Relaxed surfaces of Hf12Sc7ZrMo4N24 (C2)

Miller indices refer to the conventional cell with roughly a = 13.8 Å, b = 9.5 Å, c = 10.5 Å, beta = 128.5°. A slab's termination, or an adsorbate's site, needn't be the most stable one. Unless it was free, the lattice is the bulk crystal's, which may come from another functional.

A (20-1) slab (24 Hf, 8 Mo, 48 N, 14 Sc and 2 Zr atoms), relaxed in r2SCAN with the first 39 atoms held:
96
Lattice="9.4949 0 0 -4.7475 8.2572 0 0 0 28.7288" pbc="T T F"
N 4.747 7.69 11.711
N -1.645 7.584 11.779
N 1.635 7.596 11.773
Hf 1.604 0.918 12.199
Mo 4.728 0.905 12.159
Hf 7.88 0.917 12.19
N 3.113 2.488 12.61
N 6.37 2.48 12.609
N -0.001 2.399 12.677
Sc -1.542 3.971 13.053
Sc 1.548 3.971 13.053
Hf 4.747 3.971 13.053
N -0.001 5.542 13.429
N -3.125 5.462 13.497
N 3.113 5.453 13.496
Hf -1.615 7.024 13.916
Hf 1.604 7.023 13.907
Mo 4.728 7.037 13.948
N 1.635 0.346 14.333
N 7.85 0.357 14.327
N 4.747 0.251 14.396
Hf 0.009 1.841 14.768
Sc 3.206 1.827 14.776
Sc 6.287 1.839 14.781
N 4.749 3.399 15.146
N -1.63 3.319 15.216
N 1.636 3.312 15.215
Mo 0.005 4.892 15.643
Hf 3.145 4.871 15.634
Hf 6.357 4.882 15.644
N 4.766 6.347 16.136
N -1.629 6.458 16.059
N 1.628 6.451 16.062
Sc -3.191 7.941 16.501
Hf -0.012 7.941 16.501
Zr 3.227 7.941 16.501
N 3.119 1.167 16.944
N 6.376 1.174 16.94
N 0.018 1.279 16.866
N -0.003 0.89 7.615
Sc 1.478 2.207 7.941
Sc 8.035 2.227 7.944
Hf 4.728 2.46 8.001
N 3.111 3.713 8.321
N 6.398 3.69 8.308
N 0.006 3.789 8.273
Hf -1.623 5.159 8.837
Hf 1.63 5.178 8.84
Mo 4.768 5.117 9.004
N -3.117 6.703 9.175
N 3.137 6.692 9.188
N 0.001 6.662 9.257
Hf 4.733 8.171 9.359
Zr -1.546 8.21 9.598
Sc 1.592 8.196 9.623
N 4.764 1.596 9.926
N 1.62 1.48 10.027
N 7.864 1.468 10.019
Mo 0.005 3.04 10.506
Hf 3.135 3.066 10.496
Hf 6.358 3.057 10.485
N -1.618 4.632 10.863
N 1.625 4.639 10.861
N 4.747 4.536 11.032
Sc -3.234 6.126 11.36
Hf 0.007 6.109 11.378
Sc 3.237 6.133 11.371
Hf 1.62 2.702 17.347
Mo 4.75 2.79 17.283
Hf 7.885 2.714 17.359
N 3.113 4.293 17.789
N 6.386 4.299 17.792
N 0 4.195 17.893
Sc -1.544 5.793 18.187
Sc 1.538 5.784 18.186
Hf 4.755 5.75 18.195
N -0.001 7.386 18.58
N -3.139 7.263 18.703
N 3.126 7.254 18.708
Mo -0.032 0.634 19.005
Hf 3.141 0.668 19.207
Hf 6.349 0.672 19.226
N 4.744 2.103 19.517
N 1.621 2.185 19.512
N 7.862 2.194 19.528
Hf 0.001 3.607 19.879
Sc 3.184 3.643 19.851
Sc 6.314 3.649 19.856
N 4.745 5.172 20.306
N -1.609 5.149 20.357
N 1.605 5.134 20.353
Mo -0.018 6.869 20.598
Hf -3.106 6.664 20.718
Hf 3.084 6.651 20.724
N -1.541 7.903 21.109
N 1.522 7.894 21.108

A (20-1) slab (24 Hf, 8 Mo, 48 N, 14 Sc and 2 Zr atoms), relaxed in r2SCAN with the first 36 atoms held:
96
Lattice="9.4949 0 0 -4.7475 8.2572 0 0 0 28.4156" pbc="T T F"
Hf 1.61 2.743 11.805
Mo 4.753 2.733 11.806
Hf 7.892 2.754 11.814
N 3.117 4.307 12.233
N 6.384 4.313 12.234
N 0.001 4.227 12.303
Sc -1.541 5.799 12.673
Sc 1.54 5.786 12.668
Hf 4.756 5.784 12.681
N -3.113 7.28 13.116
N 3.103 7.268 13.122
N -0.001 7.374 13.053
Mo -0.019 0.589 13.501
Hf 3.133 0.601 13.533
Hf 6.351 0.602 13.542
N 4.746 2.083 14.02
N 1.623 2.164 13.952
N 7.861 2.172 13.953
Hf -0.001 3.655 14.396
Sc 3.205 3.655 14.396
Sc 6.295 3.655 14.396
N -1.634 5.137 14.839
N 1.623 5.145 14.84
N 4.746 5.226 14.772
Hf -3.143 6.707 15.25
Mo -0.019 6.721 15.29
Hf 3.133 6.708 15.259
N 3.103 0.041 15.67
N 6.382 0.03 15.676
N 4.747 8.192 15.738
Sc 1.54 1.523 16.123
Hf 4.756 1.525 16.111
Sc 7.954 1.51 16.118
N 0.001 3.083 16.488
N 3.117 3.003 16.558
N 6.384 2.996 16.558
Sc -1.516 4.105 7.609
Sc 1.513 4.106 7.61
Hf 4.747 4.267 7.621
N -0.009 5.628 7.842
N 3.084 5.526 7.931
N -3.11 5.531 7.968
Hf -1.626 7.025 8.467
Hf 1.604 7.017 8.453
Mo 4.709 6.971 8.639
N 1.589 0.285 8.786
N 7.889 0.303 8.753
N 4.742 0.235 8.871
Hf 0.012 1.734 9.122
Sc 3.173 1.782 9.19
Sc 6.319 1.787 9.174
N 4.748 3.417 9.536
N -1.632 3.305 9.626
N 1.635 3.304 9.624
Mo -0.001 4.87 10.065
Hf 3.141 4.871 10.11
Hf 6.371 4.862 10.124
N -1.613 6.472 10.481
N 1.605 6.466 10.481
N 4.781 6.332 10.653
Sc -3.209 7.956 10.995
Hf -0.009 7.992 10.993
Zr 3.247 7.952 10.981
N 0.014 1.3 11.256
N 3.115 1.189 11.371
N 6.38 1.195 11.363
Mo 4.748 4.646 16.897
Hf -1.603 4.511 16.974
Hf 1.601 4.522 16.978
N -3.113 6.113 17.421
N 3.114 6.126 17.413
N 0.013 6.005 17.52
Zr -1.52 7.612 17.826
Sc 1.573 7.605 17.807
Hf 4.74 7.569 17.811
N 4.766 0.982 18.194
N 1.607 0.843 18.311
N 7.901 0.842 18.306
Mo 0.018 2.48 18.631
Hf 3.146 2.529 18.817
Hf 6.34 2.503 18.831
N 4.748 3.944 19.122
N -1.641 4 19.133
N 1.654 4.012 19.152
Hf 0.015 5.393 19.526
Sc -3.156 5.493 19.508
Sc 3.162 5.505 19.503
N 4.754 6.995 19.902
N -1.561 6.903 19.997
N 1.554 6.923 19.98
Mo 4.719 0.348 20.159
Hf 1.544 0.341 20.371
Hf 7.914 0.337 20.362
N 3.27 1.445 20.662
N -0.007 1.548 20.719
N 6.233 1.45 20.651

A (021) slab (36 Hf, 12 Mo, 72 N, 21 Sc and 3 Zr atoms), relaxed in r2SCAN with the first 52 atoms held:
144
Lattice="9.5247 0 0 -0.548 13.795 0 0 0 27.1779" pbc="T T F"
N 3.69 5.604 11.325
Mo 0.52 9.44 11.449
N 6.873 13.341 11.615
Sc 4.211 3.432 11.677
N 1.099 7.244 11.775
Hf 7.381 11.181 11.829
N 4.82 1.265 11.876
Hf 1.592 5.14 11.999
N 7.862 9.04 12.093
Hf 4.748 12.901 12.132
N 2.081 3.044 12.221
Sc 8.475 6.867 12.305
N 5.268 10.757 12.346
Mo 2.641 0.823 12.5
N 9.009 4.69 12.653
Sc 5.795 8.583 12.707
N 2.672 12.398 12.777
Hf -0.003 2.551 12.863
N 6.411 6.41 12.91
Hf 3.169 10.299 13.013
N 0.48 0.39 13.12
Hf 6.895 4.262 13.155
N 3.664 8.201 13.252
Sc 0.553 12.02 13.325
N 7.394 2.119 13.359
Mo 4.238 5.98 13.536
N 1.067 9.84 13.667
N 4.805 3.76 13.804
Zr 7.369 13.731 13.753
Hf 1.576 7.687 13.895
N 8.014 11.553 13.931
Hf 5.284 1.663 14.043
N 2.056 5.538 14.153
Hf 8.484 9.409 14.187
N 5.219 13.354 14.284
Sc 2.671 3.371 14.355
N 8.982 7.261 14.408
Mo 5.836 11.159 14.545
N 3.197 1.201 14.71
Sc -0.015 5.085 14.763
N 6.393 8.915 14.836
Hf 3.156 12.847 14.922
N 0.605 2.914 14.963
Hf 6.891 6.804 15.06
Hf 1.094 0.769 15.231
N 3.652 10.694 15.173
N 7.376 4.692 15.304
Sc 4.249 8.517 15.371
N 1.049 12.407 15.44
Mo 7.952 2.449 15.563
N 4.781 6.349 15.729
Sc 1.571 10.236 15.792
N -0.169 6.226 7.563
Sc 6.137 10.124 7.608
N 3.65 0.229 7.746
Hf 0.216 4.239 7.878
N 6.715 8.192 7.91
Hf 3.682 12.141 7.987
N 0.885 2.219 8.058
Hf 7.35 6.215 8.101
N 4.162 9.93 8.141
Sc 1.62 0.146 8.193
N 7.812 3.854 8.239
N 1.616 11.623 8.515
Sc 8.38 1.621 8.622
N 5.314 5.596 8.682
Mo 4.698 7.794 8.701
N 8.535 13.373 8.839
Hf 2.162 9.525 8.864
Hf 5.879 3.529 9.034
N 2.596 7.373 8.972
Hf 9.049 11.314 9.14
N 6.334 1.412 9.185
N 0.016 9.114 9.201
Sc 3.27 5.285 9.268
Zr 0.577 6.956 9.412
Mo 6.394 12.854 9.47
Hf 4.303 0.92 9.57
N 3.756 3.048 9.553
N 6.937 10.714 9.598
N 1.117 4.732 9.76
Hf 7.51 8.71 9.913
Hf 1.627 2.599 10.023
N 4.173 12.524 10.015
N 7.885 6.523 10.116
N 2.128 0.47 10.268
Sc 4.813 10.342 10.271
Mo 8.466 4.236 10.464
N 9.031 2.073 10.711
N 5.341 8.221 10.669
Sc 2.117 12.134 10.669
Hf 5.786 6.093 10.819
N 2.683 9.916 10.846
Hf 0.028 0.036 10.963
N 6.295 3.897 11.06
Hf 3.19 7.751 11.128
N -0.03 11.677 11.16
Sc 6.894 1.695 11.281
N 8.522 0.263 15.915
Hf 5.28 4.211 15.933
N 2.172 8.051 15.994
Hf 8.477 11.91 16.082
N 5.789 2.042 16.226
Hf 2.674 5.863 16.237
N 3.135 3.737 16.394
N 8.976 9.87 16.355
Sc 5.809 13.628 16.383
Mo 0.002 7.717 16.594
N 6.374 11.531 16.726
Sc 3.677 1.611 16.798
N 0.569 5.416 16.933
Hf 6.846 9.373 16.99
N 3.733 13.216 17.048
Hf 0.964 3.247 17.152
N 7.39 7.19 17.244
Hf 4.166 11.023 17.402
N 1.554 1.228 17.453
N 4.685 8.892 17.51
Sc 7.914 4.972 17.622
Mo 1.514 12.871 17.639
N 8.45 2.816 17.782
Hf 8.975 0.652 17.911
Zr 5.209 6.666 17.949
N 2.114 10.547 17.881
Hf 2.52 8.414 18.047
N 5.89 4.549 18.071
Hf 6.313 2.429 18.204
N 8.969 12.37 18.227
Mo 3.758 4.152 18.373
N 3.108 6.33 18.368
Sc 0.044 10.256 18.459
N 6.858 0.295 18.557
N 0.581 8.09 18.838
Sc 6.931 11.952 18.764
N 4.316 1.965 18.928
Hf 1.072 5.722 18.965
N 1.745 3.733 19.147
Hf 4.247 13.525 19.067
Hf 8.13 7.574 19.206
N 7.492 9.786 19.152
Mo 5.574 9.588 19.348
N 4.86 11.547 19.409
Sc 2.339 1.796 19.455
N 8.632 5.684 19.5

A (11-2) slab (36 Hf, 12 Mo, 72 N, 21 Sc and 3 Zr atoms), relaxed in r2SCAN with the first 52 atoms held:
144
Lattice="8.3779 0 0 0.6187 14.5198 0 0 0 28.235" pbc="T T F"
Hf 5.997 10.479 11.742
N 7.763 0.426 11.846
Hf 1.806 4.751 11.944
N 4.254 9.221 12.033
Sc 6.622 13.544 12.133
N 8.423 3.454 12.263
Mo 2.409 7.853 12.293
N 4.762 12.265 12.334
Sc 6.569 2.164 12.471
N 0.559 6.501 12.56
Hf 2.998 10.961 12.647
N 4.805 0.767 12.753
Hf 7.2 5.246 12.866
N 1.19 9.7 12.951
Hf 3.628 14.032 13.042
N 5.458 3.985 13.17
Sc 7.813 8.305 13.243
Mo 3.609 2.642 13.381
N 1.846 12.731 13.366
N 5.959 7.03 13.452
Sc 8.372 11.45 13.564
N 1.754 1.261 13.666
Hf 4.182 5.733 13.782
N 6.608 10.061 13.865
Hf 8.371 0.008 13.959
N 2.382 4.471 14.066
Hf 4.811 8.785 14.163
N 7.242 13.26 14.263
Sc 0.628 3.066 14.353
N 3.041 7.489 14.486
Mo 5.366 11.904 14.53
N 7.147 1.783 14.559
Sc 1.186 6.21 14.689
N 3.559 10.51 14.777
Hf 5.37 0.498 14.878
N 7.81 4.812 14.976
Hf 1.806 9.262 15.072
N 4.192 13.768 15.18
Hf 6.01 3.552 15.274
N 8.436 8.021 15.368
Zr 2.447 12.332 15.475
N 4.228 2.258 15.584
Mo 6.594 6.66 15.641
N 0.562 11.063 15.654
Sc 2.37 0.982 15.807
N 4.744 5.297 15.898
Hf 7.177 9.774 15.985
N 1.236 14.1 16.088
Hf 2.999 4.041 16.187
N 5.384 8.507 16.291
Hf 7.805 12.832 16.389
N 1.256 2.783 16.478
Hf 4.659 11.297 7.631
N 6.227 1.031 7.71
Sc 0.377 5.47 7.814
N 2.977 10.141 7.814
N 7.049 4.332 7.929
Sc 1.12 8.741 8.054
Mo 5.417 14.422 8.148
N 3.563 12.976 8.187
Hf 5.53 2.94 8.275
N 7.81 7.262 8.31
N 3.536 1.596 8.5
Hf 1.818 11.736 8.618
Hf 6.024 6.064 8.716
N 8.469 10.44 8.738
Sc 1.828 0.241 8.825
N 4.263 4.679 8.907
N 0.577 13.479 9.011
Sc 2.388 3.281 9.15
Mo 6.679 9.043 9.093
N 4.754 7.694 9.266
Hf 7.232 12.129 9.311
N 0.645 1.968 9.452
Hf 3.068 6.433 9.529
Hf 7.276 0.722 9.609
N 5.35 10.888 9.584
N 1.232 5.172 9.799
Sc 3.653 9.461 9.818
N 1.785 8.236 10.046
Mo 7.747 3.843 10.107
N 6.095 13.898 10.071
N 5.96 2.448 10.308
Sc 4.209 12.661 10.296
Hf 8.413 6.957 10.454
Hf 4.21 1.155 10.594
N 2.427 11.252 10.56
N 6.574 5.711 10.715
Hf 0.603 9.97 10.836
N 3.05 14.47 10.931
Zr 4.826 4.25 11.042
N 2.943 2.986 11.19
N 7.233 8.695 11.205
Mo 1.238 13.103 11.237
Sc 5.392 7.453 11.377
N 7.745 11.74 11.437
Hf 1.166 1.699 11.544
N 3.599 6.022 11.626
Sc 3.633 7.088 16.55
Mo 7.712 1.366 16.695
N 1.769 5.831 16.702
N 6.063 11.523 16.727
Sc 4.259 10.22 16.857
N 5.939 0.036 17.03
Hf 8.426 4.519 17.089
N 2.386 8.87 17.22
Hf 4.817 13.336 17.298
N 6.581 3.258 17.365
Hf 0.565 7.55 17.463
Sc 4.817 1.853 17.602
N 3.092 12.003 17.575
N 2.954 0.638 17.844
N 7.189 6.256 17.873
Mo 1.203 10.739 17.889
Sc 5.297 5.057 18.122
N 7.749 9.325 18.122
Hf 1.795 13.883 18.285
N 3.637 3.619 18.399
Hf 5.928 8.072 18.605
N 8.374 12.563 18.557
N 4.145 6.835 18.656
Hf 1.835 2.344 18.77
Mo 2.282 5.518 18.769
Sc 6.599 11.196 18.838
N 8.389 1.04 18.889
N 4.746 9.834 19.036
Sc 7.121 14.285 19.12
N 0.558 4.062 19.201
Hf 2.929 8.519 19.208
Hf 7.237 2.808 19.298
N 5.353 12.93 19.407
Hf 3.651 11.584 19.549
N 1.216 7.266 19.596
N 5.46 1.553 19.697
Mo 3.353 0.09 19.866
Zr 7.75 5.907 19.89
N 6.069 4.414 20.128
N 1.92 10.271 20.087
Sc 8.416 8.935 20.186
Hf 4.371 3.11 20.33
N 2.468 13.272 20.314
N 6.827 7.667 20.394
Hf 0.863 11.986 20.423
N 2.76 1.852 20.605

A (11-1) slab (24 Hf, 8 Mo, 48 N, 14 Sc and 2 Zr atoms), relaxed in r2SCAN with the first 36 atoms held:
96
Lattice="8.3779 0 0 -2.3787 9.2229 0 0 0 28.6864" pbc="T T F"
Hf 1.813 4.293 11.87
Hf 4.808 8.912 11.87
N 2.961 2.413 12.093
N 5.943 7.008 12.079
Hf 4.203 0.567 12.439
Hf -1.191 5.15 12.437
N 0.043 3.313 12.777
N 3.047 7.929 12.774
Hf 1.184 1.435 13.007
Hf 4.18 6.037 12.99
N 5.439 4.204 13.294
N 0.082 8.832 13.312
Sc 6.567 2.291 13.572
Sc 1.193 6.899 13.578
N 7.763 0.466 13.864
N 2.387 5.075 13.868
Mo -1.767 7.757 14.145
Mo 3.596 3.144 14.19
N 4.813 1.204 14.497
N -0.572 5.811 14.498
Sc 0.627 3.986 14.795
Sc 3.629 8.597 14.793
N 1.747 2.073 15.07
N 4.755 6.684 15.06
Hf 3.012 0.244 15.365
Hf 6.011 4.851 15.356
N 7.145 2.962 15.587
N 1.77 7.572 15.591
Hf 0.002 1.112 15.929
Hf 2.995 5.728 15.921
N 4.229 3.867 16.267
N -1.148 8.481 16.26
Hf 5.381 1.97 16.49
Hf -0.006 6.599 16.49
N 6.637 0.149 16.79
N 1.247 4.763 16.798
N -0.589 4.509 7.638
N 2.41 9.127 7.644
Sc 0.468 2.788 7.875
Sc 3.466 7.404 7.883
N 1.667 0.925 8.157
N 4.672 5.544 8.167
Hf 6.008 3.874 8.409
Hf 0.634 8.492 8.395
N 7.148 1.871 8.595
N 1.775 6.482 8.598
Hf 0.034 0.095 9.096
Hf 3.047 4.687 9.099
Hf 5.391 0.916 9.325
N 4.251 2.807 9.264
Hf 0.023 5.505 9.31
N -1.125 7.411 9.27
N 1.242 3.649 9.765
N 4.236 8.257 9.772
Sc 2.397 1.794 10.062
Sc 5.396 6.392 10.055
N 6.597 4.494 10.328
N 1.212 9.124 10.323
Mo -0.546 2.539 10.67
Mo 2.423 7.171 10.684
N 0.643 0.651 11.018
N 3.634 5.258 11.011
Sc 4.825 3.403 11.325
Zr -0.549 8.009 11.339
N 5.934 1.509 11.551
N 0.553 6.101 11.552
Sc 2.394 2.858 17.073
Sc 5.391 7.49 17.1
N 3.566 1.027 17.382
N 6.573 5.659 17.38
Mo -0.615 3.748 17.599
Mo 2.404 8.356 17.595
N 0.586 1.826 17.947
N 3.593 6.445 17.962
Zr 4.813 4.514 18.335
Sc -0.571 9.124 18.29
N 0.592 7.236 18.547
N 5.968 2.61 18.558
Hf 7.127 0.745 18.925
Hf 1.74 5.36 18.931
N 2.931 3.5 19.09
N 5.963 8.126 19.083
Hf 4.112 1.582 19.451
Hf -1.25 6.211 19.451
N -0.007 4.396 19.749
N 2.986 9.008 19.749
Hf 1.139 2.471 19.865
Hf 4.157 7.099 19.909
N 2.44 0.641 20.3
N 5.494 5.293 20.361
Sc 6.683 3.326 20.531
Sc 1.299 7.939 20.51
N 7.839 1.58 20.84
Mo 3.707 4.524 20.772
N 2.463 6.195 20.804
Mo -1.724 9.16 20.791
